Relaxed structures from a DFT study of these cases:
- an inhibitor layer of (tert-butyl)(dimethylamino)dimethylsilane (bound by SiMe2(tBu)(NMe2) + H* → SiC6H15* + C2H7N) on amorphous HfO2 with 6.7 OH per nm²
- a full inhibitor layer of (tert-butyl)(dimethylamino)dimethylsilane (bound by SiMe2(tBu)(NMe2) + H* → SiC6H15* + C2H7N) on amorphous HfO2 with 6.7 OH per nm²

They can include metastable forms and reference structures, such as a clean host or a free molecule. Learned potentials proposed many of the starting structures, and made any amorphous part.

A slab (C6H28Hf28O63Si), relaxed in r2SCAN+rVV10 with the first 49 atoms held:
126
Lattice="11.0452 0 0 -0.3012 10.8186 0 0 0 30" pbc="T T F"
H 3.936 6.808 6
O 4.147 7.473 6.655
H 0.503 1.544 7.021
H 2.618 3.776 7.005
O 1.034 0.885 7.479
O 1.971 3.436 7.627
H 6.892 8.544 7.691
O 1.544 9.102 7.87
O 9.528 8.735 8.066
Hf 3.057 7.979 8.209
H 4.377 10.627 8.22
O 2.018 6.307 8.3
O 4.565 9.685 8.312
O 6.901 8.257 8.61
Hf -0.088 9.996 8.559
O 10.165 4.413 8.75
Hf 2.333 1.742 8.914
O 4.261 1.958 8.916
Hf 1.026 4.792 8.981
H 6.879 6.044 8.958
O 9.872 0.572 9.287
O 6.962 5.309 9.578
O 7.571 2.533 9.751
Hf 8.725 8.243 9.782
O 1.72 0.124 9.932
Hf 5.617 9.168 10.042
O 1.548 3.061 10.13
Hf 8.717 4.309 10.109
O 3.958 7.954 10.117
Hf 5.618 2.347 10.356
O 9.403 6.454 10.389
O 10.53 9.066 10.431
O 5.564 0.263 10.567
Hf 8.797 1.012 10.78
O 7.66 9.826 10.836
O 0.983 5.385 10.872
O 5.046 4.194 10.951
O 6.887 7.56 10.973
O 9.74 2.813 11.216
Hf 6.206 5.764 11.69
O 1.466 8.172 11.661
Hf 0.733 10.249 11.7
Hf -0.152 6.857 11.828
Hf 0.517 3.438 11.92
O 7.726 4.499 11.956
O 4.279 2.079 12.061
O 6.846 1.814 12.203
Hf 3.387 7.977 12.179
O 5.192 9.052 12.168
O 9.954 0.163 12.265
O 0.979 1.478 12.338
O 4.176 6.113 12.331
O 2.796 10.175 12.545
Hf 5.153 0.3 12.634
O 10.299 5.038 12.599
Hf 7.39 8.706 12.738
Hf 4.028 4.003 12.77
O 9.41 8.091 12.784
O 2.09 3.876 13.161
O 6.744 6.886 13.464
O 6.69 10.462 13.483
Hf 7.479 3.126 13.613
O 5.774 4.252 13.615
O 0.451 9.903 13.729
O 0.387 6.871 13.924
Hf 10.79 1.065 13.992
O -0.069 3.156 14.232
O 3.014 8.104 14.239
O 8.862 1.729 14.26
O 4.429 0.143 14.528
Hf 10.221 5.154 14.585
Hf 10.158 8.596 14.749
O 8.277 4.699 14.802
O 7.955 8.773 14.818
Hf 2.247 10.079 14.762
H 5.792 4.877 14.934
O 3.205 5.194 15.027
Hf 7.915 0.131 15.137
O 1.575 1.224 15.069
O 6.564 1.867 15.092
Hf 1.865 3.326 15.163
O 3.903 2.853 15.297
Hf 7.404 6.705 15.362
Hf 1.931 6.796 15.376
O 9.633 10.523 15.397
O 9.443 6.845 15.619
O 0.745 5.05 15.823
O 5.878 5.317 15.856
O 0.995 8.615 15.864
Hf 4.933 1.31 16.086
O 3.114 10.665 16.707
O 6.241 10.682 16.69
Hf 4.192 4.649 16.816
O 6.502 7.78 16.813
H 6.144 9.732 16.922
O 2.97 6.448 17.177
O 2.345 3.586 17.253
H 5.893 7.3 17.387
H 2.515 10.722 17.456
O 5.013 2.763 17.611
H 1.669 4.161 17.631
H 7.877 4.745 17.905
H 3.11 6.914 18.004
H 8.081 6.436 18.408
H 5.375 2.801 18.499
O 4.981 5.396 18.512
C 7.856 5.427 18.764
H 8.665 5.127 19.436
H 4.889 8.042 19.445
H 6.634 8.309 19.469
Si 6.185 5.324 19.609
H 6.626 2.875 19.996
C 5.771 8.066 20.093
C 6.119 3.683 20.535
H 5.092 3.372 20.746
C 5.952 6.742 20.846
H 5.631 8.889 20.805
H 3.813 6.346 21.06
H 8.078 7.105 21.205
H 6.634 3.758 21.496
C 4.7 6.474 21.688
C 7.172 6.859 21.766
H 4.807 5.575 22.302
H 7.36 5.936 22.32
H 4.508 7.314 22.366
H 7.016 7.655 22.504
